Relaxed surfaces of Sc6GeTe5 (C2/m)

Miller indices refer to the conventional cell with roughly a = 7.2 Å, b = 12.4 Å, c = 7.2 Å, beta = 109.4°. A slab's termination, or an adsorbate's site, needn't be the most stable one. Unless it was free, the lattice is the bulk crystal's, which may come from another functional.

A (10-1) slab with Sc8Te10 beyond the crystal's formula (Ge2Sc20Te20), relaxed in r2SCAN:
42
Lattice="8.2581 0 0 0 12.394 0 0 0 24.1593" pbc="T T F"
Te 2.089 2.079 7.47
Te 5.457 6.197 7.518
Te 2.089 10.315 7.47
Te 6.315 1.941 7.599
Te 6.315 10.453 7.599
Sc 4.13 0 7.888
Sc 4.3 3.73 8.004
Sc 4.3 8.664 8.004
Sc 0.137 0 8.127
Sc 1.876 1.898 10.465
Te 8.248 4.18 10.486
Te 8.248 8.214 10.486
Sc 1.876 10.496 10.465
Te 4.148 0 10.648
Sc 6.401 1.914 10.647
Sc 6.401 10.48 10.647
Sc 6.13 6.197 10.716
Ge 0.012 0 10.758
Te 4.1 4.034 10.76
Sc 2.029 6.197 10.771
Te 4.1 8.36 10.76
Sc 0.055 0 13.443
Sc 4.156 0 13.389
Te 2.086 2.163 13.399
Ge 6.173 6.197 13.401
Te 2.086 10.231 13.399
Sc 8.042 4.283 13.513
Te 2.037 6.197 13.511
Sc 8.042 8.111 13.513
Te 6.195 2.017 13.673
Sc 4.309 4.299 13.694
Sc 4.309 8.095 13.694
Te 6.195 10.377 13.673
Sc 6.048 6.197 16.032
Sc 1.885 2.467 16.156
Sc 1.885 9.927 16.156
Sc 2.055 6.197 16.271
Te 0.728 0 16.641
Te 8.128 4.256 16.56
Te 8.128 8.138 16.56
Te 4.096 4.118 16.689
Te 4.096 8.276 16.689

A (10-1) slab with Sc4Te6 beyond the crystal's formula (Ge3Sc22Te21), relaxed in r2SCAN:
46
Lattice="8.2581 0 0 0 12.394 0 0 0 27.0792" pbc="T T F"
Te 2.114 1.48 7.421
Te 6.193 10.373 7.537
Te 6.273 2.266 7.665
Sc 4.524 0.192 7.984
Sc 8.01 0.109 8.069
Sc 1.881 1.882 10.366
Te 4.131 4.097 10.511
Te 0.023 4.212 10.497
Te 0.014 8.185 10.481
Te 4.097 8.322 10.509
Sc 6.382 10.43 10.506
Sc 6.389 1.96 10.604
Ge 0.017 12.355 10.674
Sc 2.152 6.19 10.803
Te 4.101 12.353 10.766
Sc 1.861 10.394 10.921
Sc 6.127 6.198 10.955
Sc 0.017 0.002 13.333
Te 2.067 2.172 13.351
Sc 4.297 4.297 13.528
Sc 8.076 4.299 13.534
Te 2.056 6.197 13.54
Ge 6.185 6.197 13.54
Sc 4.294 8.095 13.546
Te 6.178 10.331 13.512
Te 6.193 2.063 13.568
Sc 8.073 8.097 13.551
Te 2.045 10.222 13.728
Sc 4.095 12.392 13.746
Sc 6.244 6.196 16.124
Sc 2.251 2 16.158
Te 0.011 0.041 16.314
Sc 1.96 6.204 16.276
Ge 4.096 0.038 16.405
Sc 5.981 10.434 16.475
Sc 5.988 1.964 16.573
Te 0.015 4.072 16.57
Te 4.098 4.209 16.598
Te 4.089 8.182 16.582
Te 8.239 8.297 16.569
Sc 2.231 10.512 16.713
Sc 4.36 12.285 19.01
Sc 7.846 12.202 19.095
Te 6.098 10.128 19.414
Te 6.177 2.021 19.542
Te 1.998 10.914 19.659

A (10-1) slab with Sc10Te10 beyond the crystal's formula (Ge6Sc46Te40), relaxed in r2SCAN:
92
Lattice="12.394 0 0 0 16.5161 0 0 0 24.1593" pbc="T T F"
Te 10.287 2.034 7.447
Te 2.074 6.177 7.359
Te 2.077 14.466 7.382
Te 10.3 14.462 7.411
Te 2.16 2.077 7.452
Te 10.323 6.117 7.507
Te 2.053 10.385 7.47
Te 6.186 2.105 7.581
Te 10.354 10.433 7.598
Te 6.123 10.302 7.667
Ge 6.2 14.45 7.663
Sc 8.065 12.499 7.944
Sc 0.02 4.074 7.966
Sc 8.248 4.119 8.033
Sc 4.313 4.353 8.039
Sc 4.005 8.266 8.035
Sc 12.377 12.442 8.038
Sc 4.301 12.563 7.952
Sc 4.282 16.348 7.952
Sc 8.096 16.351 7.954
Sc 0.014 0.012 8.089
Sc 12.359 8.267 8.071
Sc 6.137 6.098 10.156
Sc 1.849 1.875 10.403
Sc 10.541 1.896 10.409
Sc 1.912 6.381 10.371
Sc 10.486 6.375 10.45
Sc 1.883 10.108 10.418
Sc 6.182 14.424 10.373
Sc 1.875 14.621 10.377
Sc 10.527 14.61 10.39
Te 8.218 8.238 10.577
Sc 10.469 10.135 10.552
Sc 6.202 2.109 10.747
Ge 12.373 8.248 10.699
Sc 6.21 10.364 10.748
Te 8.355 12.396 10.742
Ge 12.392 16.502 10.708
Te 4.123 0.016 10.77
Te 8.27 0.005 10.768
Te 0.013 4.149 10.782
Te 4.008 4.104 10.793
Te 8.363 4.123 10.792
Te 4.159 8.25 10.809
Te 4.022 12.386 10.756
Te 0.001 12.372 10.865
Te 6.196 6.217 13.294
Te 2.074 2.057 13.389
Te 10.321 2.068 13.392
Te 2.175 6.203 13.403
Te 10.235 6.193 13.417
Sc 12.381 8.226 13.411
Te 2.038 10.339 13.351
Te 6.184 14.44 13.377
Te 2.189 14.485 13.366
Te 10.228 14.466 13.367
Sc 12.389 16.48 13.412
Ge 6.199 2.087 13.451
Ge 6.218 10.341 13.46
Sc 8.122 8.454 13.608
Te 10.373 10.352 13.582
Sc 4.314 8.481 13.741
Sc 8.105 12.214 13.709
Sc 4.348 0.198 13.757
Sc 8.05 0.177 13.751
Sc 4.322 3.968 13.782
Sc 8.063 3.979 13.769
Sc 0.015 4.165 13.786
Sc 4.285 12.208 13.789
Sc 0.06 12.491 14.004
Sc 6.183 2.061 16.071
Sc 6.214 6.147 16.121
Sc 2.192 10.323 16.124
Sc 6.232 10.322 16.088
Sc 1.884 14.236 16.12
Sc 10.343 14.47 16.127
Sc 1.915 2.241 16.207
Sc 10.495 2.238 16.205
Sc 1.895 6.026 16.208
Sc 10.526 6.09 16.216
Sc 6.177 14.515 16.194
Ge 12.391 4.139 16.496
Te 0.074 8.287 16.493
Te 8.237 8.156 16.561
Te 0.011 16.484 16.579
Te 8.303 0.039 16.712
Te 8.291 4.127 16.748
Te 4.144 8.204 16.689
Te 8.268 12.472 16.653
Te 4.037 16.512 16.707
Te 4.12 4.124 16.778
Te 4.123 12.412 16.8
